Relaxed surfaces of CuGeON (Pmc21)

Miller indices refer to the conventional cell with roughly a = 3.1 Å, b = 6.5 Å, c = 5.1 Å. A slab's termination, or an adsorbate's site, needn't be the most stable one. Unless it was free, the lattice is the bulk crystal's, which may come from another functional.

A (011) slab (12 Cu, 12 Ge, 12 N and 12 O atoms), relaxed in r2SCAN with the first 16 atoms held:
48
Lattice="6.131 0 0 0 8.4553 0 0 0 25.2098" pbc="T T F"
O 1.533 5.632 11.138
O 4.598 5.632 11.138
Ge 1.533 3.895 11.393
Ge 4.598 3.895 11.393
N 0 7.991 11.851
N 3.065 7.991 11.851
Cu 0 1.388 12.131
Cu 3.065 1.388 12.131
N 0 3.284 12.214
N 3.065 3.284 12.214
Ge 1.533 7.034 12.216
Ge 4.598 7.034 12.216
O 1.533 6.315 13.817
O 4.598 6.315 13.817
Cu 0 3.047 14.072
Cu 3.065 3.047 14.072
O 1.533 3.099 7.075
O 4.598 3.044 7.156
Ge 1.533 1.417 7.518
N 0.015 5.462 7.974
N 3.051 5.462 7.974
Cu 3.108 7.307 8.006
Cu 6.089 7.307 8.006
Ge 4.598 4.589 8.073
Ge 1.533 4.502 8.212
N 3.088 0.745 8.294
N 6.108 0.745 8.294
Ge 4.598 1.798 8.383
O 4.598 3.355 9.625
O 1.533 3.43 9.683
Cu 0.052 0.104 10.057
Cu 3.013 0.104 10.057
O 1.533 0.343 14.939
O 4.598 0.353 15.1
Ge 4.598 7.047 15.428
Ge 1.533 7.077 15.411
N 0.021 2.696 15.949
N 3.045 2.696 15.949
Ge 1.533 1.618 16.218
Cu 0.037 4.588 16.245
Cu 3.028 4.588 16.245
Ge 4.598 1.729 16.278
N 0.014 6.508 16.317
N 3.052 6.508 16.317
O 1.533 0.534 17.615
Cu 3.32 8.01 17.623
Cu 5.876 8.01 17.623
O 4.598 0.978 17.897

A (110) slab (8 Cu, 8 Ge, 8 N and 8 O atoms), relaxed in r2SCAN:
32
Lattice="5.0991 0 0 0 7.4087 0 0 0 23.6588" pbc="T T F"
Ge 0.811 2.917 7.087
N 3.638 6.301 7.274
O 4.185 3.288 7.428
Cu 4.966 7.406 7.709
Cu 2.42 0.128 7.755
O 1.62 4.286 7.907
Ge 3.342 4.713 8.037
N 1.08 1.326 8.194
N 3.597 4.878 9.911
Ge 0.759 1.569 9.993
O 4.145 1.946 10.214
Cu 4.939 6.072 10.413
Cu 2.39 6.215 10.478
O 1.592 2.94 10.699
Ge 3.308 3.343 10.866
N 1.045 0.013 10.976
N 3.595 3.59 12.682
Ge 0.758 0.261 12.793
O 4.142 0.663 12.96
Cu 4.939 4.797 13.181
Cu 2.389 4.94 13.246
O 1.595 1.658 13.445
Ge 3.308 2.034 13.666
N 1.048 6.134 13.748
N 3.63 2.278 15.465
Ge 0.792 6.299 15.622
O 4.169 6.726 15.751
Cu 4.97 3.476 15.903
Cu 2.417 3.606 15.95
O 1.635 0.315 16.231
N 1.088 4.712 16.385
Ge 3.361 0.687 16.572

A (111) slab (10 Cu, 10 Ge, 10 N and 10 O atoms), relaxed in r2SCAN with the first 12 atoms held:
40
Lattice="5.9496 0 0 1.5795 7.2384 0 0 0 26.2739" pbc="T T F"
O 5.943 3.294 11.317
Ge 5.22 4.886 11.471
Cu 7.403 7.195 11.86
Ge 1.455 2.539 11.966
O 2.178 3.815 12.93
N 0.911 1.092 12.971
Cu 3.639 6.86 13.139
N 4.676 5.272 13.189
O 4.363 2.341 13.765
Ge 3.64 3.933 13.919
Cu 5.824 6.241 14.308
Ge 5.825 1.585 14.414
Ge 5.19 4.098 7.017
O 5.375 5.582 8.06
N 4.197 3.002 8.158
Cu 5.249 1.55 8.406
N 0.268 0.034 8.46
O 1.642 4.269 8.845
Ge 6.835 5.866 8.993
Cu 1.424 0.932 9.481
Ge 3.11 3.532 9.483
N 2.514 2.069 10.529
O 3.708 4.778 10.586
Cu 3.634 0.575 10.668
N 6.241 6.225 10.763
N 5.283 0.14 15.419
O 6.564 2.853 15.367
N 3.087 4.324 15.631
Cu 2.067 5.918 15.594
O 2.801 1.397 16.262
Ge 2.063 2.996 16.386
Cu 4.253 5.275 16.735
Ge 4.222 0.539 16.903
O 5.026 1.755 17.93
N 5.277 6.327 17.85
Cu 6.4 4.863 18.018
N 1.538 3.343 18.105
Ge 0.673 1.861 18.63
Cu 3.91 7.025 18.887
O 1.058 0.714 19.82
